Relaxed surfaces of CoLiMn2S4 (I-42m)

Miller indices refer to the conventional cell with roughly a = 5.4 Å, c = 10.9 Å. A slab's termination, or an adsorbate's site, needn't be the most stable one. Unless it was free, the lattice is the bulk crystal's, which may come from another functional.

A (001) slab (4 Co, 4 Li, 8 Mn and 16 S atoms, net moment 24 μB), relaxed in r2SCAN:
32
Lattice="5.5082 0 0 0 11.0163 0 0 0 24.6986" pbc="T T F"
S 4.328 1.371 8.316
S 1.266 9.726 8.301
S 1.078 4.46 8.475
S 4.346 6.517 8.503
Li 2.811 8.196 9.237
Mn 2.751 0.154 9.479
Co 0.006 0.02 9.559
Mn 0.035 8.127 9.611
Mn 5.497 2.89 9.671
Mn 2.741 5.363 9.724
S 4.088 9.645 10.843
S 1.356 1.379 10.953
S 1.56 7.033 11.038
S 4.027 3.988 11.127
Co 2.754 2.647 12.349
Li 0 5.558 12.349
Co 2.754 8.405 12.349
Li 0 10.962 12.349
S 1.481 3.988 13.571
S 4.152 1.379 13.746
S 3.948 7.033 13.661
S 1.42 9.645 13.855
Mn 0.011 2.89 15.028
Mn 2.767 5.363 14.974
Co 5.502 0.02 15.139
Mn 5.473 8.127 15.088
Mn 2.757 0.154 15.219
Li 2.697 8.196 15.461
S 4.43 4.46 16.223
S 1.162 6.517 16.195
S 1.18 1.371 16.382
S 4.242 9.726 16.397

A (001) slab (2 Co, 2 Li, 4 Mn and 8 S atoms, net moment 12 μB), relaxed in r2SCAN with the first 8 atoms held:
16
Lattice="5.5082 0 0 0 5.5082 0 0 0 23.4189" pbc="T T F"
Mn 2.754 0 9.745
Mn 0 2.754 9.745
S 4.047 1.461 11.07
S 1.461 4.047 11.07
Li 0 0 12.349
Co 2.754 2.754 12.349
S 1.461 1.461 13.629
S 4.047 4.047 13.629
S 1.268 1.268 8.391
S 4.24 4.24 8.391
Li 2.754 2.754 9.399
Co 0 0 9.686
Mn 2.754 0 14.985
Mn 0 2.754 14.985
S 4.53 0.978 16.041
S 0.978 4.53 16.041

A (103) slab (8 Co, 8 Li, 16 Mn and 32 S atoms, net moment 48 μB), relaxed in r2SCAN with the first 22 atoms held:
64
Lattice="10.1482 0 0 2.9897 10.6029 0 0 0 26.0309" pbc="T T F"
S 1.224 1.173 11.243
S 2.719 6.474 11.243
Li 4.169 4.547 11.547
Li 5.664 9.849 11.547
S 4.917 0.132 11.85
S 6.412 5.433 11.85
Mn 7.748 3.538 12.281
Mn 9.243 8.84 12.281
S 9.969 4.256 12.622
S 11.464 9.557 12.622
Co 1.179 2.529 13.015
Co 2.674 7.83 13.015
S 3.24 3.291 13.408
S 4.735 8.593 13.408
Mn 4.759 1.52 13.75
Mn 6.253 6.821 13.75
S 6.888 2.437 14.181
S 8.383 7.739 14.181
Li 8.338 0.51 14.484
Li 9.833 5.812 14.484
S 0.433 1.396 14.788
S 1.927 6.697 14.788
S 2.04 0.947 7.646
S 3.227 6.015 7.591
S 5.91 0.084 8.159
S 7.063 5.384 8.208
Mn 4.925 4.772 8.327
Mn 6.758 10.223 8.406
Li 8.626 3.652 8.698
Li 10.061 8.704 8.671
S 10.923 4.348 8.837
S 12.345 9.521 8.933
Co 4.207 10.306 9.22
Mn 3.437 7.537 9.274
Mn 2.02 2.511 9.394
S 5.658 8.488 9.569
S 4.318 2.995 9.691
Co 5.723 1.266 10.046
Co 7.092 6.606 10.053
S 7.755 2.125 10.395
S 9.179 7.354 10.428
Mn 10.715 5.559 10.795
Mn 9.154 0.312 10.854
Mn 3.231 4.778 15.24
Mn 4.908 10.115 15.176
S 5.443 5.565 15.572
S 4.092 0.27 15.661
Co 6.779 3.831 15.967
Co 8.419 9.084 15.997
S 8.863 4.597 16.333
S 10.645 9.921 16.456
Mn 10.531 2.955 16.62
Co 9.838 0.127 16.816
Mn 12.067 7.965 16.771
S 4.015 9.026 17.106
S 2.383 3.886 17.193
Li 3.906 2.041 17.316
Li 5.639 7.187 17.336
Mn 7.578 1.367 17.621
Mn 9.319 6.415 17.71
S 7.787 8.034 17.848
S 6.034 2.925 17.855
S 9.743 1.628 18.38
S 11.421 6.559 18.446

A (116) slab (7 Co, 7 Li, 14 Mn and 28 S atoms, net moment 42 μB), relaxed in r2SCAN with the first 24 atoms held:
56
Lattice="7.7897 0 0 0 12.7932 0 0 0 25.4713" pbc="T T F"
S 1.829 5.157 10.401
S 5.961 5.157 10.401
S 3.895 11.427 10.409
Co 0 5.679 11.57
Li 3.895 5.679 11.57
Mn 1.947 12.075 11.57
Mn 5.842 12.075 11.57
S 3.895 8.087 11.898
S 2.066 1.6 11.987
S 5.724 1.6 11.987
S 0 7.87 11.995
Li 0 2.121 13.156
Co 3.895 2.121 13.156
Mn 1.947 8.518 13.156
Mn 5.842 8.518 13.156
S 0 4.529 13.484
S 3.895 4.313 13.581
S 1.829 10.836 13.573
S 5.961 10.836 13.573
Mn 1.947 4.96 14.742
Mn 5.842 4.96 14.742
Co 0 11.357 14.742
Li 3.895 11.357 14.742
S 3.895 0.972 15.07
S 0 6.228 7.597
S 3.895 5.935 7.667
Li 3.895 0.094 8.569
S 3.895 2.402 8.559
Mn 1.967 6.545 8.569
Mn 5.822 6.545 8.569
S 2.093 8.727 8.792
S 5.697 8.727 8.792
S 0 2.283 8.897
Mn 2.064 2.866 9.885
Mn 5.725 2.866 9.885
Li 0 9.167 9.91
Co 3.895 9.151 9.957
S 0 11.73 10.286
Co 0 1.097 10.683
S 0 0.958 15.219
S 2.013 7.271 15.222
S 5.777 7.271 15.222
Co 0 3.283 15.704
Co 3.895 8.212 15.808
Li 0 7.925 16.25
Mn 2.028 1.491 16.428
Mn 5.762 1.491 16.428
S 1.814 3.804 16.749
S 5.976 3.804 16.749
S 0 10.21 16.735
S 3.895 10.13 16.951
Mn 1.928 11.262 17.524
Mn 5.861 11.262 17.524
S 1.838 0.502 18.534
S 5.952 0.502 18.534
Li 3.895 0.983 19.32
